Relaxed structures from a DFT study of N on O's site in amorphous In-Ga-Zn oxide (In:Ga:Zn = 4:2:3)

They can include metastable forms and reference structures, such as a clean host or a free molecule. Learned potentials proposed many of the starting structures, and made any amorphous part.

A periodic cell (Ga16In32NO95Zn24, charge -1), relaxed in r2SCAN:
168
Lattice="13.0016 0 0 0 13.0016 0 0 0 13.0016" pbc="T T T"
Ga 11.263 10.207 0.01
O 8.534 0.984 0.073
In 5.177 1.87 0.217
Zn 9.993 4.454 0.344
O 7.863 8.639 0.253
In 7.535 10.694 0.29
O 9.736 6.318 0.548
O 1.436 12.562 0.636
O 12.342 1.719 0.783
O 3.27 2.406 0.817
O 4.57 7.886 0.844
O 11.156 11.932 0.949
Ga 2.2 3.866 1.036
O 5.764 5.027 1.017
Ga 4.247 9.668 1.21
O 2.889 5.51 1.295
O 12.619 7.18 1.305
Zn 1.528 6.944 1.436
O 5.699 10.748 1.468
Zn 12.692 12.927 1.465
O 10.654 9.384 1.558
Ga 4.502 6.248 1.672
O 6.02 0.961 1.801
In 8.887 7.738 1.891
O 10.955 4.058 2.019
In 8.052 0.966 2.089
Ga 12.472 2.993 2.093
O 8.188 11.709 2.052
O 2.892 10.304 2.241
Zn 5.072 12.4 2.337
Zn 2.046 12.016 2.388
O 1.094 3.707 2.479
Ga 11.978 8.392 2.468
Zn 9.994 11.096 2.486
O 8.195 3.056 2.555
In 6.732 4.497 2.91
O 7.589 6.469 2.926
O 3.392 0.123 3.126
O 2.331 7.477 3.166
Zn 11.042 5.6 3.309
O 9.665 0.779 3.378
O 4.926 6.132 3.448
O 10.6 7.479 3.35
O 8.587 9.278 3.426
O 0.313 12.353 3.381
O 0.053 9.441 3.528
Zn 2.051 9.264 3.615
Zn 3.815 1.94 3.75
In 9.98 2.861 3.763
O 12.208 2.4 3.856
O 5.267 3.172 3.864
In 7.203 10.756 3.867
O 5.64 12.073 4.17
O 12.692 5.646 4.255
O 10.674 11.108 4.329
Ga 12.497 10.976 4.381
In 6.488 7.203 4.545
Zn 0.488 0.962 4.566
O 9.851 4.758 4.61
O 2.065 2.266 4.729
In 0.826 3.949 4.66
In 3.258 6.458 4.7
O 6.045 9.24 4.695
In 9.823 8.613 4.98
O 6.916 4.786 5.12
In 3.652 12.205 5.082
O 2.875 10.204 5.207
In 9.916 12.928 5.309
O 7.972 11.994 5.515
O 4.464 1.125 5.59
Ga 5.908 3.247 5.597
Zn 6.317 0.132 5.759
O 9.947 2.094 5.79
Ga 8.594 5.231 5.812
O 8.361 7.138 5.824
N 2.01 5.304 5.879
O 12.053 0.38 6.019
In 12.996 6.653 5.977
O 4.826 7.256 5.989
O 1.8 12.987 6.03
O 11.425 8.036 6.221
O 12.917 10.699 6.204
In 4.822 9.481 6.358
O 6.881 1.901 6.545
O 12.864 3.3 6.614
O 1.386 8.047 6.611
In 2.796 1.769 6.684
Ga 11.565 2.082 6.736
Ga 1.821 9.817 6.714
O 9.382 9.728 6.753
O 4.974 11.639 6.81
O 4.886 3.596 7.095
Zn 3.316 4.692 7.121
Ga 0.43 12.343 7.126
O 8.657 4.36 7.399
Zn 8.496 11.349 7.382
O 9.412 0.054 7.534
In 8.706 2.232 7.554
In 8.245 8.194 7.713
In 11.528 9.522 7.686
Zn 5.398 7.003 7.873
O 6.249 8.996 7.871
O 3.325 9.212 7.863
O 12.875 6.025 8.021
O 1.611 11.097 8.034
O 2.297 3.131 8.178
O 3.766 0.952 8.477
O 10.681 2.267 8.456
In 0.52 4.107 8.465
O 3.828 6.116 8.496
O 7.133 6.639 8.525
Ga 4.772 12.423 8.458
O 12.915 0.313 8.583
In 5.636 2.322 8.65
In 1.872 7.291 8.551
O 6.305 0.295 9.029
O 9.925 8.252 9.013
O 12.841 8.509 9.144
O 11.047 11.038 9.075
In 10.846 0.181 9.151
O 8.048 10.639 9.252
O 7.592 2.945 9.449
In 8.078 5.077 9.361
In 11.459 6.818 9.419
Ga 2.636 10.298 9.409
O 10.066 5.358 9.736
O 4.385 11.09 9.716
Zn 2.832 2.078 9.842
In 6.133 9.811 9.803
O 1.835 5.429 9.907
Zn 10.733 3.608 9.988
Ga 3.653 5.022 10.019
O 4.356 3.32 10.066
O 12.608 3.541 10.191
O 2.389 8.567 10.207
Zn 7.577 12.4 10.193
In 9.814 9.914 10.338
Zn 0.648 12.734 10.278
O 9.117 0.505 10.483
O 1.648 11.209 10.72
O 5.668 8.276 11.032
O 11.858 0.468 11.147
O 1.605 1.34 11.073
O 12.417 6.614 11.274
In 0.395 8.604 11.276
In 8.24 2.277 11.421
O 7.366 5.653 11.372
O 6.572 11.257 11.498
O 4.394 5.72 11.552
Zn 1.014 5.591 11.697
O 11.058 8.855 11.689
In 12.874 2.329 11.819
In 3.736 7.86 11.809
Zn 4.63 11.589 11.752
O 10.031 3.257 11.852
Zn 7.163 7.452 11.981
O 4.269 0.372 12.149
O 6.423 3.049 12.133
Ga 5.934 4.842 12.181
O 9.516 10.996 12.15
In 10.216 0.035 12.38
O 1.8 7.333 12.47
O 3.596 10.082 12.493
Zn 1.776 10.912 12.643
O 0.959 3.959 12.676
Zn 2.497 0.887 12.76
Zn 11.288 7.073 12.78
O 0.114 9.964 12.849

A periodic cell (Ga16In32NO95Zn24, charge -1), relaxed in HSE06:
168
Lattice="13.0016 0 0 0 13.0016 0 0 0 13.0016" pbc="T T T"
O 8.56 0.992 0.065
In 5.173 1.862 0.226
O 7.848 8.636 0.28
In 7.522 10.682 0.298
Zn 9.958 4.448 0.382
O 9.73 6.321 0.58
O 1.448 12.561 0.632
O 12.372 1.735 0.784
O 3.274 2.423 0.792
O 4.544 7.888 0.842
O 11.159 11.937 0.918
Ga 2.197 3.869 1.043
O 5.777 5.044 1.021
Ga 4.231 9.673 1.196
O 2.89 5.511 1.298
O 12.632 7.226 1.297
Zn 1.536 6.953 1.436
O 5.676 10.757 1.426
Zn 12.697 12.927 1.445
O 10.662 9.397 1.552
Ga 4.503 6.248 1.667
O 6.04 0.962 1.792
In 8.874 7.737 1.907
O 10.963 4.054 2.031
O 8.179 11.697 2.049
In 8.06 0.984 2.065
Ga 12.482 2.999 2.102
O 2.881 10.301 2.231
Zn 2.063 12.03 2.382
Zn 5.112 12.395 2.354
O 8.199 3.079 2.527
O 1.106 3.702 2.495
Ga 11.969 8.406 2.472
Zn 9.999 11.104 2.47
In 6.734 4.498 2.913
O 7.575 6.477 2.941
O 3.417 0.107 3.144
O 2.314 7.479 3.189
Zn 11.044 5.594 3.337
O 10.602 7.477 3.344
O 9.627 0.81 3.383
O 4.916 6.144 3.444
O 0.327 12.363 3.374
O 8.619 9.275 3.45
O 0.039 9.46 3.525
Zn 2.04 9.274 3.609
Zn 3.813 1.933 3.779
In 9.976 2.868 3.757
O 12.204 2.407 3.857
O 5.276 3.165 3.866
In 7.25 10.753 3.909
O 5.662 12.042 4.182
O 12.679 5.628 4.302
O 10.686 11.182 4.303
Ga 12.495 10.998 4.377
Zn 0.48 0.964 4.569
O 9.822 4.749 4.605
In 6.477 7.199 4.551
In 0.83 3.947 4.678
In 3.261 6.457 4.694
O 6.094 9.237 4.732
O 2.056 2.261 4.757
In 9.818 8.547 4.998
O 6.905 4.783 5.115
In 3.668 12.194 5.087
O 2.885 10.201 5.211
In 9.922 12.95 5.298
O 7.997 11.998 5.522
O 4.462 1.111 5.597
Ga 5.909 3.242 5.598
Zn 6.327 0.122 5.766
O 9.95 2.096 5.787
Ga 8.577 5.213 5.816
O 8.357 7.117 5.835
N 2.019 5.312 5.866
O 12.063 0.396 6.016
In 0.021 6.642 6.002
O 4.822 7.264 5.978
O 1.82 12.965 6.053
O 11.44 8.019 6.226
O 12.897 10.703 6.196
In 4.854 9.489 6.369
O 6.887 1.901 6.542
O 12.845 3.316 6.628
In 2.8 1.743 6.692
Ga 11.561 2.083 6.739
O 1.377 8.049 6.671
O 9.386 9.69 6.746
Ga 1.857 9.805 6.725
O 4.992 11.645 6.814
O 4.881 3.581 7.088
Zn 3.306 4.683 7.131
Ga 0.427 12.326 7.118
O 8.627 4.339 7.394
Zn 8.547 11.332 7.382
O 9.428 0.057 7.526
In 8.709 2.228 7.548
In 8.24 8.174 7.719
In 11.538 9.512 7.673
Zn 5.39 7 7.866
O 6.262 8.982 7.885
O 3.36 9.245 7.855
O 12.89 6.019 8.045
O 1.569 11.055 8.043
O 2.279 3.119 8.159
O 3.778 0.952 8.477
O 10.674 2.261 8.454
In 0.51 4.094 8.472
O 3.815 6.12 8.498
O 7.128 6.615 8.508
Ga 4.79 12.431 8.459
O 12.896 0.289 8.571
In 5.642 2.329 8.644
In 1.853 7.27 8.579
O 6.308 0.313 9.034
O 9.9 8.236 9.02
O 11.019 11.028 9.044
In 10.842 0.179 9.145
O 12.796 8.499 9.164
O 8.049 10.63 9.256
In 8.074 5.071 9.36
In 11.442 6.813 9.42
Ga 2.647 10.311 9.404
O 7.585 2.949 9.453
O 10.063 5.346 9.677
O 4.413 11.088 9.702
Zn 2.842 2.09 9.828
In 6.14 9.809 9.803
O 1.844 5.419 9.912
O 4.362 3.334 10.041
Zn 10.727 3.606 10.003
Ga 3.663 5.032 10.023
O 12.604 3.534 10.196
O 2.365 8.579 10.191
Zn 7.578 12.391 10.188
In 9.821 9.904 10.322
Zn 0.658 12.765 10.265
O 9.113 0.509 10.48
O 1.746 11.303 10.704
O 5.655 8.288 11.032
O 11.848 0.489 11.141
O 1.609 1.372 11.07
O 12.394 6.602 11.276
In 0.372 8.565 11.272
In 8.228 2.276 11.42
O 7.353 5.659 11.366
O 6.583 11.243 11.501
O 4.403 5.725 11.551
Zn 0.999 5.581 11.69
O 11.019 8.835 11.692
Zn 4.635 11.579 11.746
In 12.888 2.335 11.825
O 9.974 3.297 11.847
In 3.726 7.871 11.806
Zn 7.141 7.459 11.991
O 6.412 3.042 12.146
O 9.521 10.989 12.129
O 4.284 0.359 12.173
Ga 5.938 4.839 12.187
In 10.209 0.019 12.353
O 1.798 7.331 12.449
O 3.584 10.069 12.48
Zn 1.768 10.924 12.607
Zn 2.507 0.885 12.745
O 0.947 3.965 12.695
O 0.09 9.996 12.743
Zn 11.272 7.083 12.797
Ga 11.245 10.203 12.99
